Relaxed structures from a DFT study of Mg on Al's site at the 1/2⟨110⟩ edge dislocation in Al (Fm-3m)

They can include metastable forms and reference structures, such as a clean host or a free molecule. Learned potentials proposed many of the starting structures, and made any amorphous part.

The defect in the dipole's cell (Al743Mg), relaxed in PBEsol with the first 506 atoms held:
744
Lattice="44.2214 0 0 0.0733 27.8419 2.4589 0 0 9.8355" pbc="T T T"
Al 5.705 1.381 0.748
Al 17.616 1.38 0.744
Al 8.663 1.494 0.717
Al 11.652 1.538 0.703
Al 14.649 1.497 0.713
Al 26.454 0.918 0.82
Al 23.516 1.069 0.798
Al 2.763 1.239 0.775
Al 20.571 1.227 0.774
Al 29.549 7.71 0.784
Al 32.38 7.662 0.786
Al 35.214 7.672 0.785
Al 38.047 7.735 0.78
Al 26.724 7.805 0.781
Al 40.875 7.838 0.775
Al 23.913 7.932 0.781
Al 43.688 7.966 0.775
Al 2.254 8.104 0.787
Al 21.132 8.079 0.795
Al 18.395 8.247 0.841
Al 4.997 8.258 0.827
Al 7.69 8.405 0.917
Al 15.707 8.394 0.939
Al 10.361 8.413 1.019
Al 13.035 8.398 1.031
Al 7.086 3.719 1.524
Al 16.238 3.718 1.517
Al 10.112 3.793 1.476
Al 13.195 3.79 1.47
Al 27.994 3.139 1.628
Al 25.085 3.265 1.61
Al 1.188 3.435 1.587
Al 22.164 3.411 1.589
Al 4.118 3.578 1.564
Al 19.221 3.568 1.561
Al 30.992 10.008 1.591
Al 33.796 9.988 1.591
Al 36.602 10.023 1.591
Al 28.193 10.083 1.593
Al 39.405 10.11 1.591
Al 25.406 10.202 1.598
Al 42.198 10.234 1.595
Al 0.751 10.38 1.605
Al 22.637 10.352 1.61
Al 3.505 10.539 1.625
Al 19.889 10.521 1.634
Al 25.61 17.272 1.602
Al 22.864 17.443 1.628
Al 3.306 17.599 1.646
Al 20.097 17.596 1.641
Al 6.101 17.719 1.649
Al 17.312 17.719 1.646
Al 8.904 17.8 1.65
Al 11.71 17.828 1.65
Al 14.514 17.8 1.649
Al 6.241 10.697 1.658
Al 17.155 10.689 1.668
Al 8.977 10.79 1.696
Al 11.7 10.8 1.716
Al 14.421 10.78 1.704
Al 11.655 6.036 2.095
Al 8.524 6.027 2.199
Al 14.783 6.018 2.173
Al 5.454 5.922 2.335
Al 17.883 5.912 2.322
Al 32.364 5.342 2.441
Al 29.497 5.393 2.436
Al 35.23 5.352 2.439
Al 38.097 5.42 2.431
Al 26.625 5.492 2.425
Al 40.967 5.527 2.42
Al 23.745 5.62 2.411
Al 43.842 5.652 2.407
Al 2.512 5.784 2.388
Al 20.845 5.761 2.386
Al 29.626 12.377 2.4
Al 26.855 12.482 2.41
Al 24.095 12.63 2.425
Al 2.047 12.819 2.445
Al 21.346 12.799 2.448
Al 24.37 19.717 2.442
Al 22.008 26.727 2.445
Al 4.394 26.88 2.424
Al 19.069 26.879 2.423
Al 7.321 27.003 2.404
Al 16.133 27.007 2.401
Al 4.802 12.976 2.467
Al 18.598 12.964 2.473
Al 7.563 13.094 2.491
Al 10.326 13.146 2.512
Al 13.083 13.143 2.515
Al 15.841 13.085 2.497
Al 21.592 19.866 2.459
Al 4.633 19.992 2.464
Al 18.784 19.995 2.46
Al 7.463 20.091 2.46
Al 10.297 20.148 2.455
Al 13.13 20.15 2.454
Al 15.961 20.096 2.456
Al 24.955 26.569 2.469
Al 22.045 1.147 3.245
Al 4.233 1.311 3.221
Al 19.095 1.305 3.219
Al 7.181 1.444 3.191
Al 16.135 1.446 3.186
Al 10.153 1.526 3.166
Al 13.155 1.528 3.164
Al 30.964 7.679 3.245
Al 33.797 7.66 3.245
Al 36.631 7.697 3.241
Al 28.135 7.753 3.241
Al 39.463 7.782 3.236
Al 25.316 7.866 3.239
Al 42.284 7.9 3.233
Al 0.865 8.034 3.237
Al 22.517 8.003 3.244
Al 25.527 14.91 3.235
Al 24.986 0.992 3.268
Al 3.632 8.179 3.261
Al 19.757 8.16 3.271
Al 6.349 8.34 3.325
Al 17.047 8.333 3.343
Al 22.78 15.08 3.26
Al 20.027 15.244 3.281
Al 3.373 15.255 3.282
Al 6.145 15.385 3.292
Al 17.263 15.379 3.293
Al 8.927 15.467 3.3
Al 11.709 15.494 3.305
Al 14.488 15.464 3.302
Al 23.22 22.108 3.301
Al 20.329 22.245 3.282
Al 5.983 22.359 3.272
Al 8.851 22.444 3.263
Al 14.583 22.448 3.261
Al 17.453 22.364 3.269
Al 11.717 22.477 3.258
Al 9.027 8.428 3.433
Al 11.697 8.394 3.499
Al 14.37 8.41 3.452
Al 11.652 3.796 3.923
Al 2.65 3.506 4.036
Al 20.697 3.488 4.035
Al 17.735 3.647 4
Al 5.596 3.651 4.005
Al 8.59 3.769 3.958
Al 14.726 3.768 3.95
Al 32.394 9.991 4.05
Al 35.199 9.999 4.049
Al 38.005 10.061 4.05
Al 29.447 3.089 4.094
Al 26.541 3.199 4.078
Al 23.627 3.337 4.059
Al 43.952 3.366 4.055
Al 29.592 10.04 4.051
Al 26.798 10.138 4.054
Al 40.803 10.168 4.051
Al 24.019 10.274 4.062
Al 43.587 10.305 4.057
Al 21.261 10.434 4.079
Al 2.13 10.458 4.072
Al 4.874 10.62 4.099
Al 18.521 10.609 4.109
Al 15.787 10.747 4.146
Al 7.609 10.757 4.136
Al 24.239 17.359 4.075
Al 21.483 17.522 4.095
Al 4.702 17.663 4.107
Al 18.706 17.662 4.103
Al 7.502 17.765 4.108
Al 10.307 17.821 4.109
Al 13.113 17.821 4.108
Al 15.914 17.766 4.107
Al 24.828 24.307 4.126
Al 21.895 24.46 4.102
Al 4.472 24.598 4.084
Al 18.979 24.6 4.082
Al 7.372 24.71 4.068
Al 16.072 24.715 4.065
Al 10.271 24.779 4.057
Al 13.17 24.782 4.056
Al 10.341 10.801 4.169
Al 13.059 10.794 4.173
Al 10.096 6.039 4.586
Al 13.213 6.032 4.57
Al 6.968 5.985 4.738
Al 16.353 5.978 4.715
Al 19.376 5.836 4.822
Al 3.973 5.853 4.828
Al 11.724 27.094 4.846
Al 33.797 5.339 4.899
Al 28.062 5.438 4.89
Al 30.931 5.361 4.898
Al 36.663 5.38 4.894
Al 39.532 5.47 4.885
Al 25.187 5.554 4.878
Al 42.403 5.588 4.873
Al 1.063 5.718 4.858
Al 22.299 5.689 4.859
Al 28.239 12.423 4.863
Al 25.473 12.552 4.875
Al 0.669 12.738 4.894
Al 22.72 12.714 4.894
Al 3.424 12.899 4.914
Al 19.973 12.884 4.919
Al 6.181 13.042 4.938
Al 17.221 13.032 4.944
Al 25.742 19.634 4.881
Al 22.986 19.793 4.912
Al 20.191 19.933 4.919
Al 6.047 20.046 4.921
Al 17.374 20.05 4.917
Al 8.88 20.126 4.916
Al 14.546 20.129 4.914
Al 11.713 20.156 4.913
Al 26.432 26.49 4.943
Al 23.481 26.648 4.915
Al 2.931 26.811 4.892
Al 20.538 26.804 4.893
Al 5.857 26.946 4.872
Al 17.601 26.947 4.871
Al 8.787 27.05 4.854
Al 14.664 27.054 4.852
Al 8.945 13.128 4.961
Al 14.462 13.121 4.967
Al 11.705 13.151 4.976
Al 8.663 1.494 5.635
Al 11.652 1.538 5.621
Al 14.649 1.497 5.631
Al 26.454 0.919 5.738
Al 23.516 1.069 5.716
Al 2.763 1.239 5.692
Al 20.571 1.227 5.692
Al 5.705 1.381 5.666
Al 17.616 1.38 5.662
Al 29.549 7.71 5.702
Al 32.38 7.662 5.704
Al 35.214 7.672 5.702
Al 38.047 7.735 5.698
Al 26.724 7.805 5.698
Al 40.875 7.838 5.693
Al 23.913 7.932 5.698
Al 43.688 7.966 5.693
Al 2.254 8.104 5.704
Al 21.132 8.079 5.712
Al 4.997 8.258 5.745
Al 26.903 14.833 5.681
Al 24.154 14.994 5.707
Al 1.99 15.178 5.734
Al 21.405 15.164 5.73
Al 4.758 15.325 5.746
Al 18.647 15.317 5.747
Al 21.772 22.178 5.749
Al 4.548 22.304 5.736
Al 18.89 22.308 5.734
Al 7.418 22.407 5.726
Al 16.018 22.412 5.723
Al 10.284 22.468 5.719
Al 13.15 22.47 5.718
Al 18.395 8.247 5.759
Al 7.69 8.405 5.835
Al 7.536 15.433 5.756
Al 15.876 15.428 5.757
Al 10.318 15.488 5.762
Al 13.099 15.486 5.763
Al 24.678 22.036 5.776
Al 10.361 8.413 5.937
Al 13.035 8.397 5.948
Al 15.707 8.394 5.856
Al 7.086 3.719 6.442
Al 16.238 3.718 6.435
Al 10.112 3.792 6.393
Al 13.195 3.789 6.388
Al 27.994 3.139 6.546
Al 25.085 3.265 6.528
Al 1.188 3.435 6.505
Al 22.164 3.411 6.507
Al 4.118 3.578 6.481
Al 19.221 3.568 6.479
Al 30.992 10.008 6.509
Al 33.796 9.988 6.508
Al 36.602 10.023 6.508
Al 28.193 10.083 6.511
Al 39.405 10.11 6.509
Al 25.406 10.202 6.516
Al 42.198 10.234 6.512
Al 0.751 10.38 6.522
Al 22.637 10.352 6.528
Al 3.505 10.539 6.543
Al 25.61 17.272 6.52
Al 22.864 17.443 6.545
Al 20.435 24.532 6.55
Al 5.922 24.658 6.534
Al 17.525 24.662 6.532
Al 8.822 24.752 6.52
Al 11.72 24.79 6.514
Al 14.621 24.756 6.518
Al 19.889 10.521 6.552
Al 6.241 10.697 6.576
Al 17.155 10.689 6.586
Al 8.977 10.79 6.614
Al 11.7 10.8 6.634
Al 14.421 10.78 6.622
Al 3.306 17.599 6.564
Al 20.097 17.596 6.559
Al 6.101 17.719 6.567
Al 17.312 17.719 6.564
Al 8.904 17.8 6.567
Al 11.71 17.828 6.567
Al 14.514 17.8 6.566
Al 23.359 24.385 6.572
Al 11.655 6.036 7.013
Al 8.525 6.027 7.116
Al 14.782 6.018 7.09
Al 17.883 5.912 7.24
Al 38.097 5.42 7.349
Al 26.625 5.492 7.343
Al 40.967 5.527 7.338
Al 23.745 5.62 7.328
Al 43.842 5.652 7.325
Al 2.512 5.784 7.306
Al 20.845 5.761 7.304
Al 5.454 5.922 7.253
Al 29.626 12.377 7.318
Al 26.855 12.481 7.327
Al 24.095 12.63 7.343
Al 4.394 26.88 7.342
Al 19.069 26.879 7.341
Al 7.321 27.003 7.321
Al 16.133 27.007 7.319
Al 10.255 27.081 7.307
Al 13.195 27.084 7.307
Al 32.364 5.342 7.358
Al 29.497 5.393 7.354
Al 35.23 5.352 7.356
Al 2.047 12.819 7.362
Al 21.346 12.799 7.365
Al 4.802 12.976 7.385
Al 18.598 12.964 7.391
Al 7.563 13.094 7.408
Al 10.326 13.146 7.43
Al 13.083 13.143 7.433
Al 15.841 13.085 7.415
Al 24.37 19.717 7.36
Al 21.592 19.866 7.376
Al 4.633 19.992 7.382
Al 18.784 19.995 7.377
Al 7.463 20.091 7.377
Al 10.297 20.148 7.373
Al 13.13 20.15 7.372
Al 15.961 20.096 7.374
Al 24.955 26.569 7.387
Al 22.008 26.727 7.363
Al 4.233 1.311 8.139
Al 19.095 1.305 8.136
Al 7.181 1.444 8.108
Al 16.135 1.446 8.104
Al 10.153 1.526 8.083
Al 13.154 1.528 8.081
Al 24.986 0.992 8.185
Al 22.045 1.147 8.163
Al 30.964 7.68 8.162
Al 33.797 7.66 8.162
Al 36.631 7.697 8.159
Al 28.135 7.753 8.158
Al 39.463 7.782 8.153
Al 25.316 7.866 8.156
Al 42.284 7.9 8.15
Al 0.865 8.034 8.155
Al 22.518 8.003 8.161
Al 3.632 8.179 8.178
Al 19.757 8.159 8.188
Al 6.349 8.34 8.242
Al 25.527 14.91 8.153
Al 22.78 15.08 8.178
Al 20.027 15.244 8.198
Al 3.373 15.255 8.199
Al 6.145 15.385 8.21
Al 17.263 15.379 8.211
Al 8.927 15.467 8.218
Al 11.709 15.494 8.223
Al 14.488 15.464 8.22
Al 23.22 22.108 8.219
Al 20.329 22.245 8.2
Al 5.983 22.359 8.19
Al 8.851 22.444 8.18
Al 14.583 22.448 8.178
Al 17.453 22.364 8.187
Al 11.717 22.477 8.176
Al 17.047 8.334 8.26
Al 9.026 8.428 8.35
Al 11.697 8.394 8.416
Al 14.37 8.41 8.369
Al 11.652 3.796 8.841
Al 17.735 3.647 8.917
Al 5.597 3.651 8.922
Al 8.59 3.769 8.875
Al 14.726 3.768 8.867
Al 29.447 3.089 9.011
Al 26.541 3.199 8.996
Al 23.627 3.337 8.976
Al 43.952 3.366 8.972
Al 2.649 3.506 8.953
Al 20.697 3.488 8.953
Al 29.592 10.04 8.968
Al 32.394 9.991 8.967
Al 35.199 9.999 8.967
Al 26.798 10.138 8.971
Al 38.005 10.061 8.967
Al 40.803 10.168 8.969
Al 24.019 10.274 8.979
Al 43.587 10.305 8.975
Al 21.261 10.434 8.996
Al 2.13 10.458 8.99
Al 4.874 10.62 9.017
Al 18.522 10.609 9.026
Al 24.239 17.359 8.993
Al 21.483 17.522 9.012
Al 4.702 17.663 9.024
Al 18.706 17.662 9.021
Al 7.502 17.765 9.025
Al 10.307 17.821 9.026
Al 13.113 17.821 9.025
Al 15.914 17.766 9.024
Al 24.828 24.307 9.044
Al 21.895 24.46 9.019
Al 4.472 24.598 9.001
Al 18.979 24.6 8.999
Al 7.372 24.71 8.985
Al 16.072 24.715 8.983
Al 10.271 24.779 8.975
Al 13.17 24.782 8.974
Al 15.787 10.747 9.063
Al 7.609 10.757 9.053
Al 10.341 10.801 9.086
Al 13.059 10.794 9.09
Al 10.095 6.039 9.503
Al 13.213 6.032 9.488
Al 16.352 5.978 9.631
Al 19.376 5.836 9.739
Al 3.973 5.853 9.745
Al 6.968 5.985 9.654
Al 33.797 5.339 9.816
Al 28.062 5.438 9.807
Al 30.931 5.361 9.815
Al 36.663 5.38 9.811
Al 39.532 5.47 9.802
Al 25.187 5.554 9.795
Al 42.403 5.588 9.79
Al 1.063 5.718 9.775
Al 22.299 5.689 9.777
Al 28.239 12.423 9.78
Al 25.473 12.552 9.792
Al 0.669 12.738 9.811
Al 22.72 12.714 9.812
Al 3.424 12.899 9.832
Al 19.973 12.884 9.837
Al 25.742 19.634 9.798
Al 22.986 19.793 9.829
Al 20.191 19.933 9.836
Al 6.047 20.046 9.838
Al 17.374 20.05 9.834
Al 8.88 20.126 9.833
Al 14.546 20.129 9.831
Al 11.713 20.156 9.83
Al 23.481 26.648 9.833
Al 2.931 26.811 9.81
Al 20.538 26.804 9.81
Al 5.857 26.946 9.79
Al 17.601 26.948 9.788
Al 8.787 27.05 9.771
Al 11.724 27.094 9.764
Al 14.664 27.054 9.77
Al 6.181 13.042 9.855
Al 17.221 13.032 9.861
Al 8.945 13.128 9.878
Al 14.462 13.122 9.884
Al 11.705 13.151 9.893
Al 26.432 26.49 9.86
Al 26.903 14.833 10.599
Al 24.154 14.994 10.624
Al 21.405 15.164 10.648
Al 7.418 22.407 10.643
Al 16.018 22.412 10.64
Al 10.284 22.468 10.636
Al 13.15 22.47 10.635
Al 1.99 15.178 10.651
Al 4.758 15.325 10.664
Al 18.647 15.317 10.664
Al 7.536 15.433 10.673
Al 15.876 15.428 10.674
Al 10.318 15.488 10.68
Al 13.099 15.486 10.681
Al 24.677 22.036 10.693
Al 21.772 22.178 10.667
Al 4.548 22.304 10.654
Al 18.89 22.308 10.651
Al 17.525 24.662 11.449
Al 8.822 24.751 11.437
Al 11.72 24.79 11.431
Al 14.621 24.756 11.435
Al 23.359 24.385 11.489
Al 20.435 24.532 11.468
Al 5.922 24.658 11.452
Al 10.255 27.081 12.225
Al 13.195 27.084 12.224
Al 35.265 0.74 0.848
Al 29.385 0.8 0.84
Al 38.2 0.825 0.832
Al 41.129 0.955 0.813
Al 44.056 1.096 0.794
Al 32.32 0.736 0.853
Al 31.078 17.028 1.533
Al 33.8 17.018 1.521
Al 33.798 3.029 1.643
Al 30.896 3.055 1.64
Al 36.696 3.073 1.634
Al 39.597 3.173 1.621
Al 42.5 3.299 1.605
Al 36.523 17.006 1.55
Al 28.344 17.11 1.567
Al 39.266 17.12 1.582
Al 42 17.294 1.62
Al 0.533 17.454 1.638
Al 32.466 19.416 2.202
Al 35.152 19.414 2.222
Al 29.79 19.411 2.291
Al 32.403 12.326 2.394
Al 35.185 12.329 2.396
Al 37.969 12.39 2.403
Al 40.748 12.505 2.412
Al 43.512 12.656 2.426
Al 37.829 19.358 2.371
Al 27.102 19.546 2.39
Al 40.515 19.572 2.428
Al 1.469 26.74 2.443
Al 43.256 19.729 2.459
Al 1.821 19.867 2.466
Al 30.868 26.318 2.528
Al 33.852 26.293 2.54
Al 36.859 26.334 2.517
Al 27.904 26.42 2.5
Al 39.826 26.457 2.488
Al 42.763 26.598 2.463
Al 1.298 1.167 3.244
Al 31.038 14.687 3.188
Al 33.795 14.663 3.181
Al 36.557 14.685 3.202
Al 28.28 14.769 3.211
Al 39.323 14.781 3.223
Al 42.081 14.933 3.246
Al 33.798 0.723 3.309
Al 30.852 0.759 3.308
Al 36.733 0.774 3.3
Al 27.919 0.854 3.29
Al 39.663 0.884 3.28
Al 42.593 1.025 3.263
Al 0.613 15.098 3.267
Al 26.146 21.959 3.342
Al 41.568 21.98 3.325
Al 0.242 22.116 3.298
Al 3.114 22.243 3.283
Al 38.635 21.823 3.426
Al 29.175 21.825 3.457
Al 32.289 21.783 3.583
Al 35.339 21.781 3.625
Al 32.441 17.019 3.98
Al 35.16 17.013 3.987
Al 37.895 17.049 4.034
Al 29.712 17.057 4.007
Al 26.978 17.186 4.044
Al 32.348 3.031 4.102
Al 35.247 3.041 4.098
Al 38.146 3.117 4.086
Al 41.047 3.233 4.071
Al 40.632 17.207 4.065
Al 43.375 17.375 4.09
Al 1.918 17.529 4.102
Al 42.877 24.329 4.119
Al 1.57 24.468 4.101
Al 30.792 24.045 4.21
Al 33.832 24.036 4.249
Al 36.941 24.028 4.166
Al 27.786 24.151 4.163
Al 39.942 24.188 4.155
Al 31.124 19.402 4.696
Al 33.798 19.419 4.656
Al 36.47 19.384 4.74
Al 28.448 19.463 4.804
Al 31.014 12.343 4.855
Al 33.794 12.32 4.852
Al 36.577 12.352 4.859
Al 39.36 12.441 4.867
Al 42.132 12.578 4.877
Al 39.159 19.476 4.862
Al 41.877 19.653 4.909
Al 0.423 19.8 4.924
Al 3.226 19.931 4.925
Al 41.297 26.526 4.933
Al 44.228 26.669 4.911
Al 32.355 26.296 4.999
Al 35.373 26.288 4.981
Al 29.385 26.36 4.974
Al 38.338 26.381 4.958
Al 32.415 14.665 5.639
Al 35.175 14.667 5.646
Al 38.198 0.824 5.75
Al 41.129 0.953 5.73
Al 44.056 1.095 5.712
Al 29.659 14.719 5.657
Al 37.941 14.722 5.673
Al 40.703 14.853 5.694
Al 43.456 15.016 5.717
Al 1.678 22.18 5.75
Al 32.325 0.73 5.768
Al 35.265 0.74 5.766
Al 29.385 0.8 5.759
Al 27.641 21.884 5.845
Al 40.095 21.909 5.817
Al 43.014 22.049 5.767
Al 37.03 21.794 5.921
Al 30.74 21.79 5.994
Al 33.826 21.775 6.074
Al 31.076 17.027 6.449
Al 33.794 17.003 6.438
Al 39.597 3.171 6.538
Al 42.5 3.299 6.522
Al 36.524 17.02 6.462
Al 28.343 17.11 6.484
Al 39.262 17.126 6.508
Al 41.999 17.296 6.538
Al 33.797 3.028 6.56
Al 30.897 3.054 6.558
Al 36.696 3.073 6.552
Al 0.532 17.454 6.556
Al 29.284 24.085 6.644
Al 38.441 24.116 6.619
Al 26.302 24.228 6.602
Al 41.412 24.259 6.591
Al 0.114 24.399 6.568
Al 3.022 24.535 6.551
Al 32.311 24.031 6.697
Al 35.412 24.019 6.658
Al 32.453 19.411 7.123
Al 35.123 19.376 7.133
Al 29.784 19.411 7.208
Al 32.402 12.324 7.311
Al 35.185 12.327 7.313
Al 37.969 12.388 7.321
Al 40.748 12.504 7.33
Al 43.512 12.657 7.344
Al 37.8 19.416 7.25
Al 27.101 19.546 7.309
Al 40.499 19.577 7.35
Al 43.25 19.729 7.378
Al 1.819 19.867 7.385
Al 30.865 26.317 7.448
Al 33.869 26.279 7.447
Al 36.857 26.329 7.433
Al 27.906 26.42 7.418
Al 39.821 26.453 7.403
Al 42.764 26.598 7.38
Al 1.47 26.74 7.36
Al 31.037 14.685 8.106
Al 33.792 14.654 8.098
Al 36.557 14.684 8.117
Al 28.279 14.768 8.128
Al 39.325 14.778 8.142
Al 33.793 0.726 8.228
Al 30.855 0.756 8.222
Al 36.732 0.777 8.218
Al 27.919 0.855 8.208
Al 39.665 0.886 8.2
Al 42.592 1.024 8.18
Al 1.298 1.167 8.162
Al 42.079 14.937 8.164
Al 0.612 15.098 8.185
Al 41.564 21.983 8.242
Al 0.238 22.115 8.216
Al 3.114 22.243 8.201
Al 38.591 21.848 8.289
Al 26.147 21.959 8.26
Al 29.175 21.824 8.372
Al 35.427 21.766 8.423
Al 32.299 21.779 8.514
Al 32.436 17.016 8.901
Al 35.149 16.988 8.902
Al 37.898 17.049 8.939
Al 29.71 17.056 8.925
Al 32.347 3.033 9.019
Al 35.247 3.041 9.017
Al 38.146 3.117 9.005
Al 41.048 3.233 8.989
Al 26.977 17.186 8.962
Al 40.627 17.217 8.983
Al 43.373 17.376 9.007
Al 1.917 17.529 9.02
Al 42.877 24.331 9.037
Al 1.57 24.467 9.018
Al 30.789 24.045 9.13
Al 33.873 24.016 9.138
Al 36.925 24.062 9.106
Al 27.788 24.151 9.079
Al 39.932 24.184 9.062
Al 36.453 19.305 9.625
Al 31.12 19.399 9.617
Al 33.794 19.422 9.574
Al 28.447 19.464 9.723
Al 31.014 12.344 9.773
Al 33.793 12.318 9.771
Al 36.577 12.353 9.776
Al 39.359 12.44 9.784
Al 42.131 12.578 9.795
Al 39.127 19.51 9.772
Al 41.865 19.655 9.824
Al 0.419 19.799 9.841
Al 3.224 19.931 9.842
Al 41.294 26.525 9.849
Al 44.228 26.669 9.829
Al 32.365 26.287 9.906
Al 35.362 26.3 9.904
Al 29.384 26.361 9.894
Al 38.344 26.39 9.876
Al 29.659 14.719 10.576
Al 32.417 14.67 10.559
Al 35.173 14.664 10.565
Al 37.941 14.724 10.588
Al 40.704 14.852 10.61
Al 43.457 15.016 10.634
Al 40.1 21.915 10.728
Al 43.016 22.049 10.685
Al 1.678 22.18 10.666
Al 27.642 21.885 10.763
Al 30.732 21.792 10.909
Mg 36.977 21.756 10.892
Al 33.834 21.787 10.972
Al 26.303 24.228 11.519
Al 41.415 24.261 11.509
Al 0.116 24.399 11.486
Al 3.022 24.535 11.468
Al 32.313 24.034 11.6
Al 29.28 24.088 11.565
Al 35.359 24.059 11.615
Al 38.462 24.13 11.551
